Relaxed surfaces of Cu7Ag (Pmmm)

Miller indices refer to the conventional cell with roughly a = 2.7 Å, b = 3.5 Å, c = 10.7 Å. A slab's termination, or an adsorbate's site, needn't be the most stable one. Unless it was free, the lattice is the bulk crystal's, which may come from another functional.

A (001) slab (1 Ag and 7 Cu atoms), relaxed in r2SCAN with the first 4 atoms held:
8
Lattice="2.6336 0 0 0 3.4791 0 0 0 23.5096" pbc="T T F"
Cu 1.317 1.74 6.016
Cu 0 0 7.155
Cu 1.317 1.74 8.462
Cu 0 0 9.727
Cu 1.317 1.74 10.992
Cu 0 0 12.252
Cu 1.317 1.74 13.507
Ag 0 0 15.029

A (001) slab with H added as an adsorbate (4 Ag, 28 Cu and 1 H atoms), relaxed in r2SCAN with the first 16 atoms held:
33
Lattice="5.2672 3.4791 0 -5.2672 3.4791 0 0 0 23.5096" pbc="T T F"
Ag 0 0 5.974
Ag -2.634 3.479 5.974
Ag 0 3.479 5.974
Ag 2.634 3.479 5.974
Cu -1.317 1.74 7.496
Cu 1.317 1.74 7.496
Cu -1.317 5.219 7.496
Cu 1.317 5.219 7.496
Cu 0 0 8.744
Cu -2.634 3.479 8.744
Cu 0 3.479 8.744
Cu 2.634 3.479 8.744
Cu -1.317 1.74 10.019
Cu 1.317 1.74 10.019
Cu -1.317 5.219 10.019
Cu 1.317 5.219 10.019
Cu 0 0 11.279
Cu -2.634 3.485 11.291
Cu 0 3.479 11.279
Cu 2.634 3.473 11.291
Cu -1.311 1.74 12.535
Cu 1.312 1.74 12.546
Cu -1.312 5.219 12.546
Cu 1.311 5.219 12.535
Cu 0 0 13.847
Cu -2.634 3.461 13.833
Cu 0 3.479 13.847
Cu 2.634 3.498 13.833
Cu -1.294 1.74 14.979
Cu 1.364 1.74 15.045
Cu -1.364 5.219 15.045
Cu 1.294 5.219 14.979
H 2.634 1.74 16.079

A (001) slab with H added as an adsorbate (4 Ag, 28 Cu and 1 H atoms), relaxed in r2SCAN with the first 16 atoms held:
33
Lattice="5.2672 3.4791 0 -5.2672 3.4791 0 0 0 23.5096" pbc="T T F"
Ag 0 0 5.974
Ag -2.634 3.479 5.974
Ag 0 3.479 5.974
Ag 2.634 3.479 5.974
Cu -1.317 1.74 7.496
Cu 1.317 1.74 7.496
Cu -1.317 5.219 7.496
Cu 1.317 5.219 7.496
Cu 0 0 8.744
Cu -2.634 3.479 8.744
Cu 0 3.479 8.744
Cu 2.634 3.479 8.744
Cu -1.317 1.74 10.019
Cu 1.317 1.74 10.019
Cu -1.317 5.219 10.019
Cu 1.317 5.219 10.019
Cu -2.629 3.483 11.285
Cu 0 3.472 11.287
Cu 2.629 3.483 11.285
Cu 0 6.955 11.32
Cu -1.319 1.726 12.53
Cu 1.319 1.726 12.53
Cu -1.313 5.227 12.544
Cu 1.313 5.227 12.544
Cu -2.632 3.448 13.843
Cu 2.632 3.448 13.843
Cu 0 3.485 13.817
Cu 0 6.936 13.946
Cu -1.32 1.753 15.018
Cu 1.32 1.753 15.018
Cu -1.345 5.15 14.999
Cu 1.345 5.15 14.999
H 0 0.81 15.541

A (001) slab with H added as an adsorbate (4 Ag, 28 Cu and 1 H atoms), relaxed in r2SCAN with the first 16 atoms held:
33
Lattice="5.2672 3.4791 0 -5.2672 3.4791 0 0 0 23.5096" pbc="T T F"
Ag 0 0 5.974
Ag -2.634 3.479 5.974
Ag 0 3.479 5.974
Ag 2.634 3.479 5.974
Cu -1.317 1.74 7.496
Cu 1.317 1.74 7.496
Cu -1.317 5.219 7.496
Cu 1.317 5.219 7.496
Cu 0 0 8.744
Cu -2.634 3.479 8.744
Cu 0 3.479 8.744
Cu 2.634 3.479 8.744
Cu -1.317 1.74 10.019
Cu 1.317 1.74 10.019
Cu -1.317 5.219 10.019
Cu 1.317 5.219 10.019
Cu -2.632 3.479 11.311
Cu -0.01 3.479 11.281
Cu 2.644 3.479 11.281
Cu 5.265 3.479 11.311
Cu 1.317 1.755 12.516
Cu 1.317 5.203 12.516
Cu -1.317 1.74 12.554
Cu -1.317 5.219 12.554
Cu -5.26 3.479 13.887
Cu -2.641 3.479 13.887
Cu -0.002 3.479 13.853
Cu 2.636 3.479 13.853
Cu -1.317 1.74 15.004
Cu 1.317 1.774 15.005
Cu -1.317 5.219 15.004
Cu 1.317 5.184 15.005
H -3.95 3.479 15.202

A (001) slab with H added as an adsorbate (4 Ag, 28 Cu and 1 H atoms), relaxed in r2SCAN with the first 16 atoms held:
33
Lattice="5.2672 3.4791 0 -5.2672 3.4791 0 0 0 23.5096" pbc="T T F"
Ag 0 0 5.974
Ag -2.634 3.479 5.974
Ag 0 3.479 5.974
Ag 2.634 3.479 5.974
Cu -1.317 1.74 7.496
Cu 1.317 1.74 7.496
Cu -1.317 5.219 7.496
Cu 1.317 5.219 7.496
Cu 0 0 8.744
Cu -2.634 3.479 8.744
Cu 0 3.479 8.744
Cu 2.634 3.479 8.744
Cu -1.317 1.74 10.019
Cu 1.317 1.74 10.019
Cu -1.317 5.219 10.019
Cu 1.317 5.219 10.019
Cu 0 0 11.307
Cu -2.629 3.479 11.29
Cu 0 3.479 11.304
Cu 2.629 3.479 11.29
Cu -1.322 1.729 12.537
Cu 1.322 1.729 12.537
Cu -1.322 5.23 12.537
Cu 1.322 5.23 12.537
Cu 0 0 13.849
Cu -2.557 3.479 13.867
Cu 0 3.479 13.879
Cu 2.557 3.479 13.867
Cu -1.314 1.687 15.021
Cu 1.314 1.687 15.021
Cu -1.314 5.271 15.021
Cu 1.314 5.271 15.021
H 0 0 15.484

A (110) slab (5 Ag and 35 Cu atoms), relaxed in r2SCAN:
40
Lattice="4.3635 0 0 0 10.6662 0 0 0 22.7993" pbc="T T F"
Ag 2.74 5.333 6.979
Cu 0.482 3.766 7.226
Cu 0.482 6.9 7.226
Cu 2.625 0 7.312
Cu 0.449 1.262 7.305
Cu 2.642 2.534 7.278
Cu 2.642 8.133 7.278
Cu 0.449 9.405 7.305
Ag 1.182 5.333 9.226
Cu 3.309 1.281 9.349
Cu 1.136 2.562 9.33
Cu 3.33 3.825 9.271
Cu 3.33 6.841 9.271
Cu 1.136 8.105 9.33
Cu 3.309 9.385 9.349
Cu 1.124 0 9.352
Cu 3.958 0 11.4
Cu 1.777 1.282 11.4
Cu 3.958 2.574 11.4
Cu 1.777 3.821 11.4
Ag 3.958 5.333 11.4
Cu 1.777 6.845 11.4
Cu 3.958 8.092 11.4
Cu 1.777 9.384 11.4
Cu 2.429 0 13.447
Cu 0.245 1.281 13.45
Cu 2.417 2.562 13.469
Cu 0.223 3.825 13.528
Cu 0.223 6.841 13.528
Cu 2.417 8.105 13.469
Cu 0.245 9.385 13.45
Ag 2.371 5.333 13.573
Cu 0.928 0 15.488
Cu 3.105 1.262 15.494
Cu 0.911 2.534 15.522
Cu 0.911 8.133 15.522
Cu 3.105 9.405 15.494
Cu 3.071 3.766 15.574
Cu 3.071 6.9 15.574
Ag 0.813 5.333 15.82

A (110) slab with H added as an adsorbate (10 Ag, 70 Cu and 1 H atoms), relaxed in r2SCAN with the first 48 atoms held:
81
Lattice="8.727 0 0 0 10.6662 0 0 0 22.7993" pbc="T T F"
Ag 2.74 5.333 5.729
Ag 7.104 5.333 5.729
Cu 2.642 2.534 6.028
Cu 7.006 2.534 6.028
Cu 0.482 3.766 5.976
Cu 4.845 3.766 5.976
Cu 0.482 6.9 5.976
Cu 4.845 6.9 5.976
Cu 2.642 8.133 6.028
Cu 7.006 8.133 6.028
Cu 2.625 0 6.062
Cu 6.989 0 6.062
Cu 0.449 1.262 6.055
Cu 4.812 1.262 6.055
Cu 0.449 9.405 6.055
Cu 4.812 9.405 6.055
Cu 3.33 3.825 8.021
Cu 7.694 3.825 8.021
Ag 1.182 5.333 7.976
Ag 5.546 5.333 7.976
Cu 3.33 6.841 8.021
Cu 7.694 6.841 8.021
Cu 1.124 0 8.102
Cu 5.488 0 8.102
Cu 3.309 1.281 8.099
Cu 7.672 1.281 8.099
Cu 1.136 2.562 8.08
Cu 5.5 2.562 8.08
Cu 1.136 8.105 8.08
Cu 5.5 8.105 8.08
Cu 3.309 9.385 8.099
Cu 7.672 9.385 8.099
Cu 3.958 0 10.15
Cu 8.322 0 10.15
Cu 1.777 1.282 10.15
Cu 6.14 1.282 10.15
Cu 3.958 2.574 10.15
Cu 8.322 2.574 10.15
Cu 1.777 3.821 10.15
Cu 6.14 3.821 10.15
Ag 3.958 5.333 10.15
Ag 8.322 5.333 10.15
Cu 1.777 6.845 10.15
Cu 6.14 6.845 10.15
Cu 3.958 8.092 10.15
Cu 8.322 8.092 10.15
Cu 1.777 9.384 10.15
Cu 6.14 9.384 10.15
Cu 2.435 0.014 12.211
Cu 6.796 0.001 12.189
Cu 0.255 1.29 12.21
Cu 4.6 1.286 12.212
Cu 2.423 2.564 12.187
Cu 6.783 2.564 12.21
Cu 2.418 8.104 12.213
Cu 6.782 8.106 12.215
Cu 0.25 9.388 12.195
Cu 4.608 9.388 12.196
Cu 0.231 3.818 12.287
Cu 4.582 3.827 12.286
Ag 2.378 5.318 12.335
Ag 6.736 5.336 12.311
Cu 0.229 6.84 12.27
Cu 4.585 6.844 12.272
Cu 5.286 0.002 14.227
Cu 7.47 1.264 14.231
Cu 3.104 9.404 14.238
Cu 7.46 9.407 14.237
Cu 0.915 10.647 14.231
Cu 3.098 1.269 14.294
Cu 0.917 2.536 14.318
Cu 5.298 2.537 14.26
Cu 7.441 3.77 14.309
Cu 3.068 6.9 14.318
Cu 7.424 6.908 14.312
Cu 0.908 8.132 14.264
Cu 5.269 8.135 14.264
Cu 3.069 3.769 14.36
Ag 5.173 5.336 14.549
Ag 0.795 5.365 14.563
H 2.353 2.496 15.267

A (110) slab with H added as an adsorbate (10 Ag, 70 Cu and 1 H atoms), relaxed in r2SCAN with the first 48 atoms held:
81
Lattice="8.727 0 0 0 10.6662 0 0 0 22.7993" pbc="T T F"
Ag 2.74 5.333 5.729
Ag 7.104 5.333 5.729
Cu 2.642 2.534 6.028
Cu 7.006 2.534 6.028
Cu 0.482 3.766 5.976
Cu 4.845 3.766 5.976
Cu 0.482 6.9 5.976
Cu 4.845 6.9 5.976
Cu 2.642 8.133 6.028
Cu 7.006 8.133 6.028
Cu 2.625 0 6.062
Cu 6.989 0 6.062
Cu 0.449 1.262 6.055
Cu 4.812 1.262 6.055
Cu 0.449 9.405 6.055
Cu 4.812 9.405 6.055
Cu 3.33 3.825 8.021
Cu 7.694 3.825 8.021
Ag 1.182 5.333 7.976
Ag 5.546 5.333 7.976
Cu 3.33 6.841 8.021
Cu 7.694 6.841 8.021
Cu 1.124 0 8.102
Cu 5.488 0 8.102
Cu 3.309 1.281 8.099
Cu 7.672 1.281 8.099
Cu 1.136 2.562 8.08
Cu 5.5 2.562 8.08
Cu 1.136 8.105 8.08
Cu 5.5 8.105 8.08
Cu 3.309 9.385 8.099
Cu 7.672 9.385 8.099
Cu 3.958 0 10.15
Cu 8.322 0 10.15
Cu 1.777 1.282 10.15
Cu 6.14 1.282 10.15
Cu 3.958 2.574 10.15
Cu 8.322 2.574 10.15
Cu 1.777 3.821 10.15
Cu 6.14 3.821 10.15
Ag 3.958 5.333 10.15
Ag 8.322 5.333 10.15
Cu 1.777 6.845 10.15
Cu 6.14 6.845 10.15
Cu 3.958 8.092 10.15
Cu 8.322 8.092 10.15
Cu 1.777 9.384 10.15
Cu 6.14 9.384 10.15
Cu 2.431 0 12.189
Cu 6.779 0 12.215
Cu 0.248 1.281 12.193
Cu 4.613 1.282 12.192
Cu 2.428 2.544 12.239
Cu 6.782 2.563 12.215
Cu 2.428 8.122 12.239
Cu 6.782 8.103 12.215
Cu 0.248 9.385 12.193
Cu 4.613 9.384 12.192
Cu 0.224 3.826 12.268
Cu 4.581 3.827 12.27
Ag 2.363 5.333 12.309
Ag 6.729 5.333 12.319
Cu 0.224 6.84 12.268
Cu 4.581 6.839 12.27
Cu 0.906 0 14.216
Cu 7.465 1.267 14.236
Cu 7.465 9.399 14.236
Cu 5.291 0 14.278
Cu 3.107 1.265 14.291
Cu 0.913 2.536 14.261
Cu 5.285 2.562 14.256
Cu 3.071 3.776 14.313
Cu 7.445 3.773 14.315
Cu 3.071 6.89 14.313
Cu 7.445 6.894 14.315
Cu 0.913 8.131 14.261
Cu 5.285 8.104 14.256
Cu 3.107 9.401 14.291
Ag 0.82 5.333 14.565
Ag 5.179 5.333 14.569
H 3.836 0 15.203

A (110) slab with H added as an adsorbate (10 Ag, 70 Cu and 1 H atoms), relaxed in r2SCAN with the first 48 atoms held:
81
Lattice="8.727 0 0 0 10.6662 0 0 0 22.7993" pbc="T T F"
Ag 2.74 5.333 5.729
Ag 7.104 5.333 5.729
Cu 2.642 2.534 6.028
Cu 7.006 2.534 6.028
Cu 0.482 3.766 5.976
Cu 4.845 3.766 5.976
Cu 0.482 6.9 5.976
Cu 4.845 6.9 5.976
Cu 2.642 8.133 6.028
Cu 7.006 8.133 6.028
Cu 2.625 0 6.062
Cu 6.989 0 6.062
Cu 0.449 1.262 6.055
Cu 4.812 1.262 6.055
Cu 0.449 9.405 6.055
Cu 4.812 9.405 6.055
Cu 3.33 3.825 8.021
Cu 7.694 3.825 8.021
Ag 1.182 5.333 7.976
Ag 5.546 5.333 7.976
Cu 3.33 6.841 8.021
Cu 7.694 6.841 8.021
Cu 1.124 0 8.102
Cu 5.488 0 8.102
Cu 3.309 1.281 8.099
Cu 7.672 1.281 8.099
Cu 1.136 2.562 8.08
Cu 5.5 2.562 8.08
Cu 1.136 8.105 8.08
Cu 5.5 8.105 8.08
Cu 3.309 9.385 8.099
Cu 7.672 9.385 8.099
Cu 3.958 0 10.15
Cu 8.322 0 10.15
Cu 1.777 1.282 10.15
Cu 6.14 1.282 10.15
Cu 3.958 2.574 10.15
Cu 8.322 2.574 10.15
Cu 1.777 3.821 10.15
Cu 6.14 3.821 10.15
Ag 3.958 5.333 10.15
Ag 8.322 5.333 10.15
Cu 1.777 6.845 10.15
Cu 6.14 6.845 10.15
Cu 3.958 8.092 10.15
Cu 8.322 8.092 10.15
Cu 1.777 9.384 10.15
Cu 6.14 9.384 10.15
Cu 2.428 0.003 12.195
Cu 6.796 0.001 12.191
Cu 0.256 1.3 12.224
Cu 4.609 1.284 12.199
Cu 2.42 2.562 12.205
Cu 6.784 2.565 12.212
Cu 2.414 8.106 12.214
Cu 6.783 8.105 12.213
Cu 0.244 9.384 12.194
Cu 4.608 9.387 12.197
Cu 0.219 3.828 12.262
Cu 4.566 3.828 12.302
Ag 2.369 5.33 12.323
Ag 6.73 5.334 12.31
Cu 0.228 6.823 12.29
Cu 4.584 6.841 12.272
Cu 5.296 -0.001 14.23
Cu 3.113 1.243 14.231
Cu 7.469 1.267 14.234
Cu 3.103 9.405 14.239
Cu 7.467 9.406 14.237
Cu 0.925 10.66 14.231
Cu 0.911 2.542 14.325
Cu 5.274 2.532 14.264
Cu 7.415 3.778 14.3
Cu 3.075 6.918 14.31
Cu 7.434 6.898 14.312
Cu 0.908 8.129 14.268
Cu 5.278 8.134 14.262
Cu 3.059 3.753 14.375
Ag 5.165 5.337 14.551
Ag 0.806 5.363 14.607
H 1.691 3.63 15.344

A (001) slab with O added as an adsorbate (4 Ag, 28 Cu and 1 O atoms), relaxed in r2SCAN with the first 16 atoms held:
33
Lattice="5.2672 3.4791 0 -5.2672 3.4791 0 0 0 23.5096" pbc="T T F"
Ag 0 0 5.974
Ag -2.634 3.479 5.974
Ag 0 3.479 5.974
Ag 2.634 3.479 5.974
Cu -1.317 1.74 7.496
Cu 1.317 1.74 7.496
Cu -1.317 5.219 7.496
Cu 1.317 5.219 7.496
Cu 0 0 8.744
Cu -2.634 3.479 8.744
Cu 0 3.479 8.744
Cu 2.634 3.479 8.744
Cu -1.317 1.74 10.019
Cu 1.317 1.74 10.019
Cu -1.317 5.219 10.019
Cu 1.317 5.219 10.019
Cu 0 0.007 11.308
Cu -2.636 3.483 11.283
Cu 0 3.473 11.291
Cu 2.636 3.483 11.283
Cu -1.327 1.741 12.549
Cu 1.327 1.741 12.549
Cu -1.317 5.225 12.542
Cu 1.317 5.225 12.542
Cu -2.598 3.473 13.842
Cu 2.598 3.473 13.842
Cu 0 6.937 13.844
Cu 0 3.48 13.854
Cu -1.33 5.206 15.003
Cu 1.33 5.206 15.003
Cu -1.404 1.76 15.081
Cu 1.404 1.76 15.081
O 0 0.675 15.671

A (001) slab with O added as an adsorbate (4 Ag, 28 Cu and 1 O atoms), relaxed in r2SCAN with the first 16 atoms held:
33
Lattice="5.2672 3.4791 0 -5.2672 3.4791 0 0 0 23.5096" pbc="T T F"
Ag 0 0 5.974
Ag -2.634 3.479 5.974
Ag 0 3.479 5.974
Ag 2.634 3.479 5.974
Cu -1.317 1.74 7.496
Cu 1.317 1.74 7.496
Cu -1.317 5.219 7.496
Cu 1.317 5.219 7.496
Cu 0 0 8.744
Cu -2.634 3.479 8.744
Cu 0 3.479 8.744
Cu 2.634 3.479 8.744
Cu -1.317 1.74 10.019
Cu 1.317 1.74 10.019
Cu -1.317 5.219 10.019
Cu 1.317 5.219 10.019
Cu 0 0 11.252
Cu -2.641 3.479 11.292
Cu 0 3.479 11.32
Cu 2.641 3.479 11.292
Cu -1.337 1.749 12.553
Cu 1.337 1.749 12.553
Cu -1.337 5.21 12.553
Cu 1.337 5.21 12.553
Cu 0 0 13.627
Cu -2.471 3.479 13.908
Cu 2.471 3.479 13.908
Cu 0 3.479 13.968
Cu -1.319 1.561 15.075
Cu 1.319 1.561 15.075
Cu -1.319 5.397 15.075
Cu 1.319 5.397 15.075
O 0 0 15.598

A (001) slab with O2H added as an adsorbate (4 Ag, 28 Cu, 1 H and 2 O atoms), relaxed in r2SCAN with the first 16 atoms held:
35
Lattice="5.2672 3.4791 0 -5.2672 3.4791 0 0 0 23.5096" pbc="T T F"
Ag 0 0 5.974
Ag -2.634 3.479 5.974
Ag 0 3.479 5.974
Ag 2.634 3.479 5.974
Cu -1.317 1.74 7.496
Cu 1.317 1.74 7.496
Cu -1.317 5.219 7.496
Cu 1.317 5.219 7.496
Cu 0 0 8.744
Cu -2.634 3.479 8.744
Cu 0 3.479 8.744
Cu 2.634 3.479 8.744
Cu -1.317 1.74 10.019
Cu 1.317 1.74 10.019
Cu -1.317 5.219 10.019
Cu 1.317 5.219 10.019
Cu -0.001 0.014 11.28
Cu -2.634 3.477 11.274
Cu -0.001 3.467 11.277
Cu 2.635 3.481 11.276
Cu -1.319 5.218 12.523
Cu 1.314 5.217 12.526
Cu -1.327 1.741 12.57
Cu 1.331 1.741 12.565
Cu -0.003 0.014 13.819
Cu -2.639 3.481 13.832
Cu 0.003 3.463 13.817
Cu 2.633 3.476 13.841
Cu -1.29 5.211 14.957
Cu 1.288 5.219 14.968
Cu -1.37 1.75 15.058
Cu 1.354 1.737 15.076
O 0.822 1.665 16.858
O -0.66 1.769 16.933
H -0.868 0.994 17.473

A (001) slab with O2H added as an adsorbate (4 Ag, 28 Cu, 1 H and 2 O atoms), relaxed in r2SCAN with the first 16 atoms held:
35
Lattice="5.2672 3.4791 0 -5.2672 3.4791 0 0 0 23.5096" pbc="T T F"
Ag 0 0 5.974
Ag -2.634 3.479 5.974
Ag 0 3.479 5.974
Ag 2.634 3.479 5.974
Cu -1.317 1.74 7.496
Cu 1.317 1.74 7.496
Cu -1.317 5.219 7.496
Cu 1.317 5.219 7.496
Cu 0 0 8.744
Cu -2.634 3.479 8.744
Cu 0 3.479 8.744
Cu 2.634 3.479 8.744
Cu -1.317 1.74 10.019
Cu 1.317 1.74 10.019
Cu -1.317 5.219 10.019
Cu 1.317 5.219 10.019
Cu 0.004 0.003 11.263
Cu -2.642 3.478 11.274
Cu 0.004 3.477 11.296
Cu 2.633 3.48 11.293
Cu -1.323 1.746 12.535
Cu -1.317 5.214 12.524
Cu 1.322 1.747 12.569
Cu 1.315 5.213 12.567
Cu 5.216 3.49 13.733
Cu -2.562 3.479 13.785
Cu 0.057 3.47 13.937
Cu 2.558 3.483 13.913
Cu -1.302 1.705 14.986
Cu -1.299 5.26 14.956
Cu 1.327 1.608 15.11
Cu 1.299 5.346 15.091
O -3.981 3.456 16.249
H -2.141 3.648 16.783
O -2.918 3.303 17.258

A (110) slab with O added as an adsorbate (10 Ag, 70 Cu and 1 O atoms), relaxed in r2SCAN with the first 48 atoms held:
81
Lattice="8.727 0 0 0 10.6662 0 0 0 22.7993" pbc="T T F"
Ag 2.74 5.333 5.729
Ag 7.104 5.333 5.729
Cu 2.642 2.534 6.028
Cu 7.006 2.534 6.028
Cu 0.482 3.766 5.976
Cu 4.845 3.766 5.976
Cu 0.482 6.9 5.976
Cu 4.845 6.9 5.976
Cu 2.642 8.133 6.028
Cu 7.006 8.133 6.028
Cu 2.625 0 6.062
Cu 6.989 0 6.062
Cu 0.449 1.262 6.055
Cu 4.812 1.262 6.055
Cu 0.449 9.405 6.055
Cu 4.812 9.405 6.055
Cu 3.33 3.825 8.021
Cu 7.694 3.825 8.021
Ag 1.182 5.333 7.976
Ag 5.546 5.333 7.976
Cu 3.33 6.841 8.021
Cu 7.694 6.841 8.021
Cu 1.124 0 8.102
Cu 5.488 0 8.102
Cu 3.309 1.281 8.099
Cu 7.672 1.281 8.099
Cu 1.136 2.562 8.08
Cu 5.5 2.562 8.08
Cu 1.136 8.105 8.08
Cu 5.5 8.105 8.08
Cu 3.309 9.385 8.099
Cu 7.672 9.385 8.099
Cu 3.958 0 10.15
Cu 8.322 0 10.15
Cu 1.777 1.282 10.15
Cu 6.14 1.282 10.15
Cu 3.958 2.574 10.15
Cu 8.322 2.574 10.15
Cu 1.777 3.821 10.15
Cu 6.14 3.821 10.15
Ag 3.958 5.333 10.15
Ag 8.322 5.333 10.15
Cu 1.777 6.845 10.15
Cu 6.14 6.845 10.15
Cu 3.958 8.092 10.15
Cu 8.322 8.092 10.15
Cu 1.777 9.384 10.15
Cu 6.14 9.384 10.15
Cu 2.445 0.018 12.226
Cu 6.796 0.002 12.187
Cu 0.26 1.279 12.185
Cu 4.609 1.287 12.21
Cu 2.429 2.567 12.231
Cu 6.766 2.561 12.236
Cu 2.412 8.099 12.206
Cu 6.774 8.107 12.208
Cu 0.245 9.381 12.186
Cu 4.603 9.385 12.192
Cu 0.231 3.826 12.256
Cu 4.589 3.824 12.29
Ag 2.373 5.317 12.325
Ag 6.733 5.334 12.311
Cu 0.22 6.846 12.26
Cu 4.579 6.836 12.273
Cu 7.487 1.249 14.22
Cu 0.885 2.539 14.237
Cu 3.091 9.375 14.229
Cu 7.469 9.399 14.233
Cu 0.915 10.647 14.217
Cu 5.308 10.625 14.209
Cu 3.071 1.207 14.34
Cu 5.353 2.528 14.346
Cu 7.456 3.777 14.295
Cu 3.055 6.877 14.314
Cu 7.42 6.915 14.31
Cu 0.9 8.126 14.259
Cu 5.258 8.126 14.267
Cu 3.004 3.917 14.416
Ag 0.773 5.371 14.545
Ag 5.21 5.392 14.565
O 3.813 2.564 15.409

A (110) slab with O added as an adsorbate (10 Ag, 70 Cu and 1 O atoms), relaxed in r2SCAN with the first 48 atoms held:
81
Lattice="8.727 0 0 0 10.6662 0 0 0 22.7993" pbc="T T F"
Ag 2.74 5.333 5.729
Ag 7.104 5.333 5.729
Cu 2.642 2.534 6.028
Cu 7.006 2.534 6.028
Cu 0.482 3.766 5.976
Cu 4.845 3.766 5.976
Cu 0.482 6.9 5.976
Cu 4.845 6.9 5.976
Cu 2.642 8.133 6.028
Cu 7.006 8.133 6.028
Cu 2.625 0 6.062
Cu 6.989 0 6.062
Cu 0.449 1.262 6.055
Cu 4.812 1.262 6.055
Cu 0.449 9.405 6.055
Cu 4.812 9.405 6.055
Cu 3.33 3.825 8.021
Cu 7.694 3.825 8.021
Ag 1.182 5.333 7.976
Ag 5.546 5.333 7.976
Cu 3.33 6.841 8.021
Cu 7.694 6.841 8.021
Cu 1.124 0 8.102
Cu 5.488 0 8.102
Cu 3.309 1.281 8.099
Cu 7.672 1.281 8.099
Cu 1.136 2.562 8.08
Cu 5.5 2.562 8.08
Cu 1.136 8.105 8.08
Cu 5.5 8.105 8.08
Cu 3.309 9.385 8.099
Cu 7.672 9.385 8.099
Cu 3.958 0 10.15
Cu 8.322 0 10.15
Cu 1.777 1.282 10.15
Cu 6.14 1.282 10.15
Cu 3.958 2.574 10.15
Cu 8.322 2.574 10.15
Cu 1.777 3.821 10.15
Cu 6.14 3.821 10.15
Ag 3.958 5.333 10.15
Ag 8.322 5.333 10.15
Cu 1.777 6.845 10.15
Cu 6.14 6.845 10.15
Cu 3.958 8.092 10.15
Cu 8.322 8.092 10.15
Cu 1.777 9.384 10.15
Cu 6.14 9.384 10.15
Cu 2.435 0 12.189
Cu 6.79 0 12.179
Cu 0.246 1.276 12.191
Cu 4.613 1.282 12.187
Cu 2.422 2.56 12.208
Cu 6.798 2.577 12.237
Cu 2.422 8.107 12.208
Cu 6.798 8.089 12.237
Cu 0.246 9.39 12.191
Cu 4.613 9.384 12.187
Cu 0.223 3.823 12.28
Cu 4.593 3.837 12.268
Ag 2.352 5.333 12.317
Ag 6.732 5.333 12.329
Cu 0.223 6.843 12.28
Cu 4.593 6.829 12.268
Cu 0.935 0 14.23
Cu 5.292 0 14.223
Cu 7.473 1.25 14.221
Cu 3.11 1.259 14.233
Cu 0.932 2.509 14.242
Cu 5.264 2.513 14.243
Cu 0.932 8.158 14.242
Cu 5.264 8.153 14.243
Cu 3.11 9.407 14.233
Cu 7.473 9.417 14.221
Cu 3.079 3.773 14.293
Cu 3.079 6.893 14.293
Cu 7.44 3.706 14.42
Cu 7.44 6.96 14.42
Ag 0.908 5.333 14.631
Ag 5.145 5.333 14.618
O 7.438 5.333 15.332

A (110) slab with O added as an adsorbate (10 Ag, 70 Cu and 1 O atoms), relaxed in r2SCAN with the first 48 atoms held:
81
Lattice="8.727 0 0 0 10.6662 0 0 0 22.7993" pbc="T T F"
Ag 2.74 5.333 5.729
Ag 7.104 5.333 5.729
Cu 2.642 2.534 6.028
Cu 7.006 2.534 6.028
Cu 0.482 3.766 5.976
Cu 4.845 3.766 5.976
Cu 0.482 6.9 5.976
Cu 4.845 6.9 5.976
Cu 2.642 8.133 6.028
Cu 7.006 8.133 6.028
Cu 2.625 0 6.062
Cu 6.989 0 6.062
Cu 0.449 1.262 6.055
Cu 4.812 1.262 6.055
Cu 0.449 9.405 6.055
Cu 4.812 9.405 6.055
Cu 3.33 3.825 8.021
Cu 7.694 3.825 8.021
Ag 1.182 5.333 7.976
Ag 5.546 5.333 7.976
Cu 3.33 6.841 8.021
Cu 7.694 6.841 8.021
Cu 1.124 0 8.102
Cu 5.488 0 8.102
Cu 3.309 1.281 8.099
Cu 7.672 1.281 8.099
Cu 1.136 2.562 8.08
Cu 5.5 2.562 8.08
Cu 1.136 8.105 8.08
Cu 5.5 8.105 8.08
Cu 3.309 9.385 8.099
Cu 7.672 9.385 8.099
Cu 3.958 0 10.15
Cu 8.322 0 10.15
Cu 1.777 1.282 10.15
Cu 6.14 1.282 10.15
Cu 3.958 2.574 10.15
Cu 8.322 2.574 10.15
Cu 1.777 3.821 10.15
Cu 6.14 3.821 10.15
Ag 3.958 5.333 10.15
Ag 8.322 5.333 10.15
Cu 1.777 6.845 10.15
Cu 6.14 6.845 10.15
Cu 3.958 8.092 10.15
Cu 8.322 8.092 10.15
Cu 1.777 9.384 10.15
Cu 6.14 9.384 10.15
Cu 2.439 0.012 12.215
Cu 0.25 1.292 12.21
Cu 4.596 1.28 12.213
Cu 2.425 2.563 12.229
Cu 6.772 2.564 12.204
Cu 2.414 8.1 12.208
Cu 6.775 8.106 12.208
Cu 0.249 9.386 12.19
Cu 4.603 9.382 12.191
Cu 6.793 10.66 12.179
Cu 0.223 3.805 12.286
Cu 4.575 3.842 12.292
Ag 2.367 5.319 12.324
Ag 6.736 5.342 12.304
Cu 0.224 6.842 12.264
Cu 4.579 6.843 12.269
Cu 7.438 1.257 14.213
Cu 5.29 2.534 14.246
Cu 3.102 9.376 14.229
Cu 7.453 9.403 14.231
Cu 0.894 10.625 14.215
Cu 5.287 10.647 14.215
Cu 3.123 1.208 14.348
Cu 7.405 3.774 14.291
Cu 3.064 6.875 14.312
Cu 7.419 6.92 14.309
Cu 0.907 8.125 14.262
Cu 5.266 8.129 14.263
Cu 0.83 2.534 14.367
Cu 3.097 3.88 14.41
Ag 0.764 5.386 14.546
Ag 5.21 5.372 14.557
O 2.355 2.521 15.455
